Relaxed structures from a DFT study of these cases:
- an O vacancy with added H near the interface of amorphous Al2O3 on β-Ga2O3(-201)
- an O vacancy near the interface of amorphous Al2O3 on β-Ga2O3(-201)

They can include metastable forms and reference structures, such as a clean host or a free molecule. Learned potentials proposed many of the starting structures, and made any amorphous part.

A periodic cell (Al48Ga60HO161, charge +3), relaxed in r2SCAN:
270
Lattice="10.5862 0 0 0.3246 10.5813 0 0 0 25.3893" pbc="T T T"
Al 0.45 9.951 0.047
Ga 5.973 8.695 0.138
Ga 3.696 6.674 0.235
Ga 7.834 0.157 0.44
Ga 9.894 2.263 0.373
Ga 1.719 4.254 0.423
O 3.407 4.867 0.804
O 5.463 6.956 0.788
O 7.609 9.084 1.035
O 1.017 2.685 1.055
O 0.427 5.533 1.053
O 4.769 9.971 1.095
O 9.596 0.484 1.191
O 6.218 4.034 1.184
O 8.406 6.148 1.171
O 6.668 1.451 1.281
O 3.884 1.916 1.271
O 2.619 7.709 1.28
O 10.495 8.504 1.312
O 1.858 10.443 1.315
O 8.812 3.396 1.401
Ga 6.473 5.896 2.026
Ga 4.353 3.775 2.099
Ga 2.093 1.615 2.236
Ga 1.054 7.189 2.237
Ga 8.707 8.031 2.189
Ga 3.219 9.285 2.178
Ga 5.084 0.805 2.445
Ga 7.291 2.907 2.517
Ga 9.398 4.953 2.476
Ga 10.864 10.117 2.64
O 4.96 5.316 3.129
O 2.781 3.222 3.162
O 7.146 7.362 3.158
O 3.341 0.378 3.306
O 5.529 2.527 3.349
O 9.925 6.713 3.259
O 7.697 4.639 3.368
O 2.092 6.042 3.428
O 4.309 8.197 3.417
O 1.518 8.835 3.404
O 0.654 1.084 3.485
O 9.284 9.445 3.462
O 6.48 10.259 3.513
O 8.352 1.769 3.611
O 10.54 3.931 3.563
Ga 3.807 6.502 3.945
Ga 6.012 8.536 4.007
Ga 1.677 4.367 4.06
Ga 7.821 0.101 4.153
Ga 10.039 2.267 4.151
Ga 9.808 6.864 5.126
Ga 3.248 0.502 5.157
Ga 5.43 2.631 5.202
Ga 7.616 4.752 5.211
Ga 1.439 8.936 5.24
O 4.944 0.945 5.737
O 9.315 5.197 5.749
O 7.123 3.07 5.769
O 0.895 7.271 5.759
O 3.116 9.42 5.77
O 2.112 1.7 5.949
O 4.27 3.826 5.931
O 1.53 4.475 5.932
O 6.467 5.953 5.936
O 3.717 6.594 5.859
O 5.917 8.702 5.9
O 7.743 0.243 6.001
O 9.925 2.365 6.003
O 8.673 8.039 5.958
O 10.86 10.144 5.994
Ga 2.731 3.23 6.943
Ga 4.904 5.369 6.903
Ga 1.956 6.21 6.939
Ga 7.111 7.476 6.934
Ga 4.166 8.332 6.928
Ga 0.572 1.116 6.967
Ga 8.167 1.997 7.003
Ga 10.353 4.121 6.982
Ga 9.295 9.572 6.97
Ga 6.314 10.465 6.972
O 9.378 0.738 8.017
O 6.614 1.419 8.019
O 0.986 2.872 7.988
O 8.804 3.529 8.014
O 3.155 4.993 7.965
O 0.412 5.639 8.024
O 5.351 7.105 7.964
O 2.609 7.74 7.961
O 7.528 9.214 7.998
O 4.789 9.857 8.002
O 1.61 0.069 8.235
O 3.76 2.176 8.203
O 5.936 4.322 8.182
O 8.131 6.427 8.226
O 10.325 8.532 8.254
Ga 5.451 2.639 8.727
Ga 7.639 4.734 8.716
Ga 1.469 8.945 8.707
Ga 3.321 0.485 8.756
Ga 9.834 6.841 8.756
Ga 0.885 2.975 9.833
Ga 3.024 5.105 9.809
Ga 5.257 7.208 9.808
Ga 7.416 9.34 9.837
Ga 9.285 0.838 9.852
O 0.378 1.309 10.444
O 4.697 5.565 10.42
O 2.566 3.44 10.451
O 6.936 7.674 10.459
O 9.095 9.743 10.505
O 3.237 0.595 10.648
O 5.346 2.774 10.582
O 10.296 4.149 10.606
O 7.547 4.828 10.591
O 4.108 8.372 10.628
O 1.395 9.055 10.587
O 6.245 10.529 10.621
O 8.146 2 10.707
O 1.889 6.297 10.653
O 9.711 6.999 10.67
Ga 5.804 4.485 11.524
Ga 10.317 8.687 11.528
Ga 1.477 0.251 11.609
Ga 6.54 1.458 11.637
Ga 8.723 3.591 11.646
Ga 0.339 5.668 11.607
Ga 7.938 6.539 11.615
Ga 2.564 7.805 11.635
Ga 4.744 9.887 11.613
Ga 3.624 2.341 11.651
O 2.05 1.781 12.648
O 9.197 5.293 12.605
O 6.364 5.982 12.607
O 2.988 9.572 12.638
O 10.822 10.21 12.614
O 6.908 3.233 12.665
O 0.745 7.548 12.748
O 4.918 1.42 12.785
O 4.271 3.903 12.799
O 7.593 0.28 12.856
O 1.382 4.658 12.85
O 5.804 8.864 12.851
O 9.72 2.599 12.958
O 3.534 6.825 12.99
Ga 9.286 0.845 13.206
O 8.53 7.691 13.193
Ga 0.882 2.982 13.365
Ga 5.275 7.203 13.425
Ga 3.024 5.142 13.505
Ga 7.476 9.212 13.543
Al 5.597 2.958 13.861
Al 9.056 6.064 14.186
Al 2.874 9.674 14.387
Al 0.55 7.727 14.557
O 6.24 1.681 15.041
O 10.655 6.099 15.007
O 4.497 9.92 14.969
O 1.422 0.248 15.115
O 9.252 0.824 15.061
O 0.844 2.922 15.233
O 5.35 4.263 15.173
O 2.135 8.253 15.157
O 2.775 5.053 15.306
O 7.913 5.508 15.279
O 5.53 7.221 15.294
O 9.967 8.811 15.449
O 7.312 9.522 15.366
Al 4.762 0.895 15.529
O 3.554 2.206 15.547
Al 7.62 0.869 15.841
Al 6.295 5.646 15.804
Al 10.765 10.351 15.957
Al 1.911 1.675 16.089
H 7.773 3.415 16.076
Al 3.886 3.881 16.228
Al 5.511 8.876 16.234
Al 10.009 2.806 16.329
Al 1.268 5.238 16.428
O 8.23 2.645 16.452
Al 8.429 8.756 16.734
O 5.274 0.15 17.05
Al 2.261 8.268 16.97
O 0.148 1.371 17.097
O 10.443 4.281 17.206
O 1.373 6.803 17.35
O 3.883 8.859 17.309
O 8.515 10.542 17.317
O 0.982 9.472 17.421
O 2.463 4.155 17.462
O 6.557 5.43 17.541
O 6.743 8.286 17.479
O 2.53 0.901 17.627
O 9.197 7.37 17.68
O 4.889 3.595 17.76
Al 4.232 10.497 18.108
Al 8.013 6.142 18.248
Al 0.963 0.388 18.349
Al 6.555 3.842 18.64
Al 0.245 7.501 18.724
Al 3.6 4.205 18.791
Al 7.674 0.618 18.945
O 8.339 4.447 18.896
O 6.566 2.003 19.033
Al 10.092 4.252 18.957
Al 6.527 8.367 19.242
O 3.927 5.698 19.633
O 10.622 5.856 19.581
O 1.982 8.018 19.605
O 7.41 6.904 19.738
O 4.799 8.474 19.747
O 4.299 0.495 19.754
O 7.448 9.73 19.805
O 9.089 0.771 19.904
O 0.336 2.979 19.867
O 10.197 8.678 19.923
O 1.097 0.218 20.01
O 3.364 2.988 20.048
Al 5.093 2.147 20.188
Al 3.464 7.298 20.155
O 5.781 3.99 20.314
Al 1.812 3.128 20.846
Al 1.128 9.152 20.914
Al 8.991 9.662 20.938
Al 4.326 9.791 20.91
Al 10.45 1.335 20.95
Al 4.994 5.399 21.193
Al 0.268 5.883 21.334
Al 7.952 6.545 21.399
O 1.611 4.725 21.676
O 9.187 5.272 21.832
O 4.061 6.922 21.794
O 2.837 9.45 21.819
O 5.464 1.694 21.914
O 10.534 10.281 21.948
O 1.481 1.87 21.968
O 6.358 6.263 22.044
O 0.864 7.396 21.999
O 8.602 8.078 21.951
O 5.506 9.414 22.129
O 7.782 0.048 22.33
O 9.435 2.252 22.254
O 4.306 4.367 22.544
Al 6.133 0.186 22.753
Al 5.464 7.687 22.847
Al 8.856 3.776 22.921
Al 5.539 3.157 22.956
Al 2.678 4.795 23.121
Al 9.221 0.695 23.262
O 7.14 3.733 23.491
Al 3.077 9.432 23.613
Al 1.719 1.752 23.691
Al 0.982 7.388 23.746
Al 8.611 8.301 23.713
O 6.896 7.973 23.995
O 3.049 0.565 24.099
O 2.126 3.439 24.119
O 2.23 6.159 24.174
O 9.866 7.056 24.238
O 4.258 8.184 24.201
O 1.502 8.97 24.285
O 0.22 1.055 24.367
O 9.74 4.178 24.402
O 9.386 9.754 24.416
O 5.243 2.439 24.508
O 6.191 10.552 24.497
O 8.251 1.699 24.69
Al 4.465 0.948 25.202
Al 6.841 2.874 25.23
Al 9.596 5.677 25.305

A periodic cell (Al48Ga60HO161, charge +3), relaxed in r2SCAN:
270
Lattice="10.5862 0 0 0.3246 10.5813 0 0 0 25.3893" pbc="T T T"
Al 0.478 9.922 0.035
Ga 5.987 8.672 0.133
Ga 3.698 6.65 0.222
Ga 7.844 0.133 0.429
Ga 9.898 2.244 0.359
Ga 1.707 4.229 0.44
O 3.394 4.85 0.823
O 5.464 6.937 0.796
O 1.004 2.666 1.091
O 0.416 5.508 1.077
O 7.616 9.069 1.052
O 4.78 9.945 1.106
O 9.605 0.461 1.188
O 3.9 1.906 1.235
O 6.223 4.006 1.15
O 8.406 6.13 1.163
O 6.666 1.423 1.264
O 2.628 7.682 1.288
O 10.503 8.483 1.315
O 1.865 10.421 1.317
O 8.838 3.375 1.416
Ga 6.479 5.872 2.015
Ga 4.359 3.752 2.078
Ga 2.097 1.593 2.228
Ga 1.055 7.174 2.236
Ga 8.708 8.013 2.187
Ga 3.23 9.268 2.157
Ga 5.089 0.783 2.409
Ga 7.289 2.886 2.468
Ga 9.404 4.934 2.469
Ga 10.86 10.102 2.632
O 4.961 5.295 3.132
O 2.787 3.196 3.173
O 7.142 7.346 3.172
O 3.338 0.378 3.298
O 5.525 2.514 3.332
O 9.911 6.704 3.26
O 7.684 4.626 3.35
O 2.079 6.028 3.441
O 4.295 8.191 3.433
O 1.507 8.822 3.41
O 0.652 1.062 3.502
O 9.282 9.433 3.476
O 6.465 10.259 3.53
O 8.334 1.767 3.618
O 10.528 3.926 3.591
Ga 3.799 6.488 3.929
Ga 6.003 8.531 3.995
Ga 7.813 0.095 4.148
Ga 10.028 2.251 4.143
Ga 1.674 4.346 4.054
Ga 3.209 0.518 5.14
Ga 9.766 6.878 5.116
Ga 5.398 2.637 5.175
Ga 7.58 4.754 5.183
Ga 1.399 8.949 5.236
O 4.896 0.965 5.754
O 7.077 3.086 5.785
O 9.267 5.216 5.756
O 0.846 7.289 5.771
O 3.07 9.447 5.786
O 4.239 3.821 5.944
O 1.499 4.478 5.935
O 3.675 6.6 5.859
O 5.875 8.714 5.902
O 7.707 0.26 6.006
O 2.082 1.7 5.981
O 9.893 2.37 6.006
O 6.436 5.942 5.955
O 8.633 8.054 5.966
O 10.827 10.155 6.017
Ga 4.86 5.371 6.899
Ga 1.914 6.226 6.928
Ga 7.067 7.49 6.92
Ga 4.112 8.347 6.917
Ga 0.531 1.126 6.985
Ga 8.128 2.006 6.999
Ga 2.693 3.24 6.951
Ga 10.317 4.13 6.961
Ga 9.254 9.589 6.975
Ga 6.267 10.478 6.96
O 5.294 7.117 7.941
O 9.334 0.761 8.035
O 6.571 1.424 8.048
O 0.939 2.89 8.005
O 8.767 3.545 8.014
O 3.107 5.01 7.968
O 0.37 5.646 8.028
O 2.552 7.761 7.977
O 7.473 9.243 7.998
O 4.748 9.871 8.035
O 3.705 2.201 8.25
O 5.871 4.328 8.233
O 8.078 6.458 8.234
O 1.555 0.086 8.29
O 10.268 8.557 8.27
Ga 7.594 4.755 8.676
Ga 9.793 6.859 8.743
Ga 3.268 0.505 8.773
Ga 5.404 2.633 8.759
Ga 1.407 8.957 8.753
Ga 0.809 3.017 9.841
Ga 2.935 5.149 9.799
Ga 5.157 7.264 9.761
Ga 7.33 9.416 9.823
Ga 9.219 0.875 9.87
O 4.613 5.625 10.402
O 6.819 7.749 10.43
O 0.304 1.363 10.478
O 2.485 3.493 10.475
O 8.99 9.804 10.533
O 10.212 4.188 10.636
O 7.483 4.896 10.565
O 3.967 8.396 10.579
O 1.255 9.099 10.641
O 5.842 0.009 10.698
O 3.191 0.653 10.704
O 8.073 2.075 10.686
O 5.25 2.76 10.659
O 1.8 6.334 10.653
O 9.655 7.014 10.655
Ga 5.749 4.586 11.455
Ga 7.869 6.61 11.53
Ga 4.624 9.854 11.548
Ga 0.256 5.711 11.6
Ga 2.42 7.857 11.645
Ga 1.362 0.288 11.652
Ga 6.508 1.536 11.655
Ga 3.525 2.405 11.696
Ga 8.653 3.651 11.653
Ga 10.134 8.729 11.664
O 6.859 3.357 12.609
O 6.321 6.073 12.616
O 2.891 9.611 12.649
O 1.975 1.836 12.683
O 9.07 5.409 12.661
O 10.702 10.298 12.664
O 4.207 4.025 12.756
O 1.284 4.697 12.846
O 0.7 7.59 12.821
O 5.712 8.911 12.81
O 7.501 0.434 12.906
O 8.592 7.966 12.902
O 9.618 2.675 13
O 3.444 6.874 12.952
O 4.866 1.583 13.131
Ga 9.208 0.928 13.349
Ga 0.787 3.035 13.412
Ga 5.167 7.262 13.418
Ga 7.395 9.31 13.427
Ga 2.916 5.211 13.482
Al 5.556 3.251 13.793
Al 9.085 6.388 14.122
Al 2.791 9.714 14.413
Al 0.657 7.72 14.664
O 4.442 9.999 14.879
Al 4.736 1.045 15.017
O 6.362 1.993 15.02
O 10.62 6.116 15.005
O 1.319 0.253 15.147
O 5.43 4.492 15.126
O 9.131 0.941 15.208
O 2.221 8.259 15.234
O 0.719 2.897 15.257
O 2.733 5.033 15.275
O 7.883 6.762 15.298
O 5.305 7.325 15.287
O 7.266 9.553 15.263
O 9.977 8.785 15.425
O 3.54 2.313 15.47
H 6.74 2.598 15.717
Al 6.369 5.946 15.782
Al 1.874 1.712 16.04
Al 7.455 0.669 16.053
Al 10.626 10.345 16.125
Al 3.94 3.955 16.197
Al 5.495 8.986 16.151
Al 9.797 2.672 16.368
Al 1.282 5.194 16.466
Al 8.403 8.372 16.512
O 5.424 0.373 16.734
O 7.996 2.545 16.786
Al 2.353 8.309 17.084
O 0.106 1.346 17.171
O 10.452 4.19 17.198
O 6.926 5.264 17.291
O 1.41 6.806 17.304
O 3.97 9.067 17.287
O 8.621 10.296 17.314
O 6.701 8.256 17.386
O 2.615 4.235 17.487
O 1.041 9.483 17.458
O 2.57 1.035 17.576
O 5.077 3.568 17.673
O 9.256 7.239 17.705
Al 4.065 0.164 17.92
Al 6.977 3.468 18.056
Al 8.167 5.965 18.326
Al 1.058 0.418 18.358
Al 0.29 7.424 18.712
Al 3.803 4.138 18.779
Al 7.803 0.477 18.941
O 8.437 4.279 18.946
O 6.673 1.898 19.029
Al 10.198 4.131 18.97
Al 6.596 8.272 19.178
O 2.115 7.911 19.537
O 4.448 0.431 19.627
O 10.688 5.764 19.561
O 4.175 5.586 19.674
O 7.453 6.788 19.709
O 4.9 8.347 19.737
O 0.471 2.874 19.846
O 7.541 9.609 19.788
O 9.191 0.682 19.909
O 10.306 8.592 19.931
O 1.205 0.155 20.006
O 3.492 2.91 19.995
Al 5.262 2.072 20.242
Al 3.592 7.188 20.163
Al 1.946 3.062 20.831
Al 4.434 9.733 20.817
O 5.842 3.713 20.901
Al 1.24 9.085 20.886
Al 9.081 9.569 20.946
Al 10.553 1.261 20.964
Al 5.046 5.29 21.337
Al 0.335 5.818 21.323
Al 7.992 6.473 21.396
O 1.678 4.659 21.661
O 9.253 5.215 21.818
O 4.089 6.841 21.829
O 2.935 9.398 21.765
O 5.449 1.457 21.926
O 8.665 8 21.939
O 10.618 10.213 21.948
O 1.572 1.819 21.964
O 0.941 7.334 21.98
O 6.414 6.228 22.072
O 5.563 9.308 22.092
O 9.508 2.192 22.246
O 8.168 10.537 22.33
Al 5.629 3.108 22.744
O 4.301 4.359 22.719
Al 6.182 0.056 22.76
Al 5.496 7.631 22.847
Al 8.908 3.72 22.907
Al 2.674 4.747 23.169
Al 9.268 0.641 23.255
O 7.203 3.686 23.468
Al 3.122 9.397 23.571
Al 1.753 1.71 23.695
Al 1.007 7.361 23.732
Al 8.642 8.262 23.7
O 6.933 7.942 24.001
O 3.074 0.52 24.094
O 2.08 3.399 24.15
O 2.216 6.121 24.206
O 9.896 7.019 24.229
O 4.285 8.148 24.2
O 1.542 8.943 24.262
O 0.251 1.015 24.369
O 5.289 2.391 24.384
O 9.768 4.136 24.41
O 9.423 9.709 24.418
O 6.217 10.482 24.509
O 8.275 1.66 24.68
Al 4.504 0.957 25.146
Al 6.83 2.869 25.136
Al 9.602 5.646 25.299

A periodic cell (Al48Ga60HO161, charge +1), relaxed in r2SCAN:
270
Lattice="10.5862 0 0 0.3246 10.5813 0 0 0 25.3893" pbc="T T T"
Al 0.456 9.932 0.039
Ga 5.962 8.679 0.143
Ga 3.677 6.646 0.237
Ga 7.826 0.145 0.433
Ga 9.874 2.25 0.357
Ga 1.686 4.225 0.46
O 3.379 4.844 0.815
O 5.446 6.936 0.788
O 7.61 9.068 1.027
O 0.979 2.659 1.084
O 0.396 5.508 1.071
O 4.758 9.948 1.101
O 9.588 0.469 1.178
O 3.878 1.904 1.24
O 6.198 4.016 1.16
O 8.381 6.13 1.167
O 6.649 1.434 1.256
O 2.602 7.692 1.278
O 10.486 8.492 1.308
O 1.846 10.425 1.309
O 8.8 3.391 1.393
Ga 6.456 5.88 2.029
Ga 4.34 3.756 2.091
Ga 2.077 1.594 2.233
Ga 1.037 7.185 2.25
Ga 8.69 8.021 2.192
Ga 3.208 9.27 2.174
Ga 5.063 0.789 2.424
Ga 7.267 2.898 2.486
Ga 9.376 4.947 2.486
Ga 10.843 10.108 2.635
O 4.936 5.305 3.127
O 2.759 3.208 3.152
O 7.119 7.359 3.155
O 3.317 0.376 3.297
O 5.503 2.519 3.331
O 9.896 6.716 3.256
O 7.662 4.636 3.356
O 2.076 6.026 3.419
O 4.29 8.182 3.413
O 1.495 8.83 3.404
O 9.257 9.445 3.45
O 0.629 1.073 3.482
O 6.458 10.249 3.5
O 8.329 1.759 3.585
O 10.524 3.922 3.555
Ga 3.785 6.492 3.959
Ga 5.987 8.531 4.02
Ga 10.011 2.261 4.143
Ga 1.659 4.355 4.064
Ga 7.793 0.099 4.154
Ga 9.758 6.886 5.132
Ga 3.204 0.516 5.156
Ga 5.379 2.648 5.191
Ga 7.561 4.772 5.208
Ga 1.391 8.956 5.247
O 4.905 0.957 5.714
O 7.078 3.08 5.737
O 9.27 5.208 5.712
O 0.858 7.28 5.73
O 3.077 9.428 5.753
O 2.068 1.716 5.94
O 4.219 3.848 5.917
O 1.495 4.489 5.923
O 6.408 5.972 5.93
O 3.668 6.61 5.864
O 8.61 8.065 5.933
O 5.866 8.715 5.9
O 7.692 0.261 5.992
O 9.876 2.391 5.985
O 10.798 10.173 5.96
Ga 4.851 5.387 6.926
Ga 1.904 6.237 6.948
Ga 7.06 7.494 6.949
Ga 0.512 1.137 6.963
Ga 8.114 2.029 7.001
Ga 2.682 3.253 6.95
Ga 10.295 4.146 6.977
Ga 4.106 8.354 6.951
Ga 9.242 9.594 6.972
Ga 6.264 10.484 6.976
O 9.331 0.782 7.991
O 6.558 1.446 8.001
O 0.936 2.892 7.968
O 8.733 3.576 7.988
O 3.107 5.024 7.974
O 0.356 5.666 7.986
O 5.291 7.128 7.976
O 2.534 7.778 7.963
O 7.471 9.229 7.989
O 4.725 9.894 7.985
O 1.547 0.071 8.206
O 3.723 2.194 8.188
O 5.883 4.323 8.175
O 8.093 6.431 8.194
O 10.28 8.537 8.197
Ga 3.243 0.512 8.748
Ga 5.404 2.651 8.76
Ga 7.571 4.766 8.762
Ga 9.788 6.859 8.771
Ga 1.387 8.969 8.761
Ga 9.222 0.918 9.84
Ga 0.837 3.018 9.821
Ga 2.981 5.16 9.836
Ga 5.208 7.252 9.843
Ga 7.381 9.341 9.85
O 0.332 1.348 10.413
O 2.521 3.471 10.406
O 4.665 5.599 10.435
O 9.056 9.828 10.426
O 6.891 7.675 10.456
O 3.132 0.649 10.616
O 8.091 2.122 10.633
O 5.304 2.758 10.623
O 10.278 4.215 10.557
O 7.423 4.867 10.607
O 9.716 7.046 10.618
O 4.032 8.442 10.612
O 1.278 9.099 10.627
O 6.224 10.562 10.611
O 1.842 6.318 10.699
Ga 1.369 0.293 11.627
Ga 6.522 1.541 11.593
Ga 3.547 2.407 11.643
Ga 8.719 3.712 11.619
Ga 5.736 4.527 11.64
Ga 2.469 7.876 11.632
Ga 10.103 8.73 11.634
Ga 4.662 9.991 11.592
Ga 0.227 5.739 11.679
Ga 7.946 6.593 11.75
O 9.137 5.357 12.563
O 4.738 1.167 12.687
O 1.988 1.836 12.667
O 6.934 3.274 12.68
O 4.182 3.941 12.657
O 6.338 6.049 12.715
O 8.559 8.181 12.685
O 2.887 9.631 12.652
O 10.731 10.276 12.655
O 0.7 7.547 12.783
O 5.682 8.94 12.848
O 7.529 0.481 12.856
O 9.703 2.618 12.895
O 1.318 4.726 12.937
O 3.478 6.894 12.96
Ga 9.242 0.914 13.319
Ga 0.815 3.045 13.42
Ga 3.033 5.167 13.36
Ga 5.195 7.278 13.437
Ga 7.382 9.371 13.359
Al 6.897 3.351 14.431
Al 2.794 9.762 14.403
Al 4.673 1.207 14.466
Al 0.557 7.682 14.545
O 4.448 10.166 14.943
O 6.288 1.763 14.981
H 8.439 3.703 15.024
O 1.315 0.269 15.178
O 9.111 0.987 15.198
O 5.785 4.512 15.203
O 3.164 5.143 15.213
O 2.162 8.278 15.16
O 7.267 9.509 15.238
O 3.561 2.333 15.339
O 0.718 2.925 15.279
O 0.439 6.064 15.344
O 5.443 7.377 15.305
O 8.168 6.681 15.508
O 9.996 8.75 15.453
Al 6.529 6.052 15.871
Al 1.904 1.753 15.997
Al 4.213 3.879 16.044
Al 7.279 0.7 16.113
Al 9.643 2.584 16.223
Al 9.538 5.793 16.221
Al 5.562 9.077 16.151
Al 10.546 10.36 16.181
Al 1.84 5.443 16.363
Al 8.377 8.444 16.381
Al 2.375 8.433 16.945
O 7.958 2.269 17.047
O 5.657 0.161 17.052
O 10.016 4.251 17.106
O 0.083 1.391 17.181
O 8.705 10.201 17.237
O 3.985 9.097 17.26
O 2.652 4.216 17.389
O 7.025 5.218 17.374
O 6.786 8.133 17.385
O 1.72 6.863 17.453
O 1.065 9.51 17.47
O 2.612 1.087 17.556
O 5.107 3.549 17.655
O 9.421 6.898 17.7
Al 4.11 0.187 17.919
Al 6.968 3.374 18.114
Al 1.088 0.474 18.325
Al 8.114 5.905 18.544
Al 3.805 4.131 18.713
Al 7.784 0.522 18.843
Al 0.474 7.364 18.819
Al 10.127 4.082 18.937
O 6.605 1.894 19.159
O 8.378 4.233 19.151
Al 6.584 8.317 19.151
O 0.175 5.671 19.573
O 4.359 0.447 19.672
O 4.176 5.569 19.654
O 2.075 7.88 19.724
O 4.881 8.358 19.718
O 7.532 9.647 19.738
O 0.465 2.857 19.791
O 7.45 6.87 19.796
O 9.153 0.679 19.88
O 10.275 8.544 19.916
O 1.17 0.151 19.979
O 3.463 2.94 19.964
Al 3.606 7.17 20.149
Al 5.2 2.06 20.293
Al 1.923 3.067 20.806
Al 4.387 9.73 20.825
Al 10.521 1.256 20.922
Al 1.207 9.096 20.91
Al 9.042 9.598 20.901
O 5.793 3.706 20.961
Al 0.323 5.788 21.346
Al 5.02 5.284 21.362
Al 7.976 6.513 21.478
O 1.661 4.636 21.683
O 9.228 5.238 21.844
O 4.085 6.844 21.817
O 2.9 9.424 21.798
O 1.551 1.825 21.944
O 10.585 10.221 21.923
O 5.373 1.459 21.978
O 0.872 7.308 22.024
O 8.639 8.049 21.969
O 6.392 6.219 22.111
O 5.546 9.302 22.078
O 9.491 2.205 22.224
O 8.134 10.575 22.31
Al 6.152 0.058 22.757
Al 5.595 3.115 22.779
O 4.277 4.384 22.767
Al 8.877 3.719 22.907
Al 5.469 7.638 22.855
Al 9.24 0.652 23.238
Al 2.642 4.738 23.194
O 7.181 3.69 23.488
Al 3.09 9.402 23.592
Al 1.727 1.711 23.679
Al 8.618 8.279 23.73
Al 0.966 7.354 23.763
O 6.905 7.952 24.006
O 3.046 0.527 24.104
O 2.052 3.389 24.161
O 2.188 6.121 24.217
O 4.256 8.152 24.196
O 9.851 7.024 24.26
O 1.507 8.943 24.268
O 0.227 1.018 24.35
O 5.267 2.404 24.415
O 9.751 4.138 24.4
O 9.403 9.727 24.407
O 6.189 10.486 24.504
O 8.257 1.665 24.671
Al 4.482 0.959 25.157
Al 6.813 2.871 25.163
Al 9.573 5.633 25.312
